Relaxed surfaces of Ta2S3 (P21/m)

Miller indices refer to the conventional cell with roughly a = 6.3 Å, b = 3.3 Å, c = 8.9 Å, beta = 103.0°. A slab's termination, or an adsorbate's site, needn't be the most stable one. Unless it was free, the lattice is the bulk crystal's, which may come from another functional.

A (10-1) slab with N added as an adsorbate (NS24Ta16), relaxed in RPBE with the first 22 atoms held:
41
Lattice="6.6352 0 0 0 9.7443 0 0 0 24.145" pbc="T T F"
S 0.829 0.621 6.263
S 4.147 0.621 6.263
S 2.488 7.206 6.271
S 5.806 7.206 6.271
S 2.488 3.631 6.712
S 5.806 3.631 6.712
Ta 0.829 5.425 7.059
Ta 4.147 5.425 7.059
Ta 0.829 8.498 7.826
Ta 4.147 8.498 7.826
Ta 2.488 1.313 7.965
Ta 5.806 1.313 7.965
Ta 2.488 4.402 9.126
Ta 5.806 4.402 9.126
S 0.829 6.237 9.337
S 4.147 6.237 9.337
S 2.488 9.176 9.485
S 5.806 9.176 9.485
S 0.829 2.48 9.682
S 4.147 2.48 9.682
S 2.488 4.461 11.963
S 5.806 4.461 11.963
S 0.829 7.544 12.181
S 4.147 7.513 12.185
S 2.495 0.72 12.422
S 5.799 0.72 12.422
Ta 4.147 2.576 12.512
Ta 0.829 2.554 12.574
Ta 0.829 5.63 13.676
Ta 4.148 5.597 13.654
Ta 2.483 8.173 13.869
Ta 5.811 8.172 13.869
Ta 2.412 1.503 14.733
Ta 5.882 1.502 14.733
S 4.147 3.244 14.931
S 0.829 3.432 14.912
S 2.513 6.25 15.383
S 5.781 6.25 15.384
S 4.147 9.471 15.433
S 0.829 8.898 15.656
N 0.829 0.886 15.903

A (10-1) slab with N added as an adsorbate (NS24Ta16), relaxed in RPBE with the first 22 atoms held:
41
Lattice="6.6352 0 0 0 9.7443 0 0 0 24.145" pbc="T T F"
S 0.829 0.621 6.263
S 4.147 0.621 6.263
S 2.488 7.206 6.271
S 5.806 7.206 6.271
S 2.488 3.631 6.712
S 5.806 3.631 6.712
Ta 0.829 5.425 7.059
Ta 4.147 5.425 7.059
Ta 0.829 8.498 7.826
Ta 4.147 8.498 7.826
Ta 2.488 1.313 7.965
Ta 5.806 1.313 7.965
Ta 2.488 4.402 9.126
Ta 5.806 4.402 9.126
S 0.829 6.237 9.337
S 4.147 6.237 9.337
S 2.488 9.176 9.485
S 5.806 9.176 9.485
S 0.829 2.48 9.682
S 4.147 2.48 9.682
S 2.488 4.461 11.963
S 5.806 4.461 11.963
S 0.829 7.561 12.106
S 4.147 7.492 12.173
S 2.5 0.713 12.388
S 5.794 0.713 12.388
Ta 0.83 2.542 12.487
Ta 4.147 2.569 12.548
Ta 4.149 5.606 13.7
Ta 0.827 5.722 13.707
Ta 2.464 8.188 13.809
Ta 5.83 8.188 13.809
Ta 2.385 1.489 14.731
Ta 5.91 1.489 14.731
S 0.829 3.517 14.689
S 4.148 3.293 14.948
S 2.51 6.363 15.404
S 5.783 6.364 15.407
S 0.83 9.319 15.409
S 4.147 9.519 15.388
N 0.83 2.321 15.921
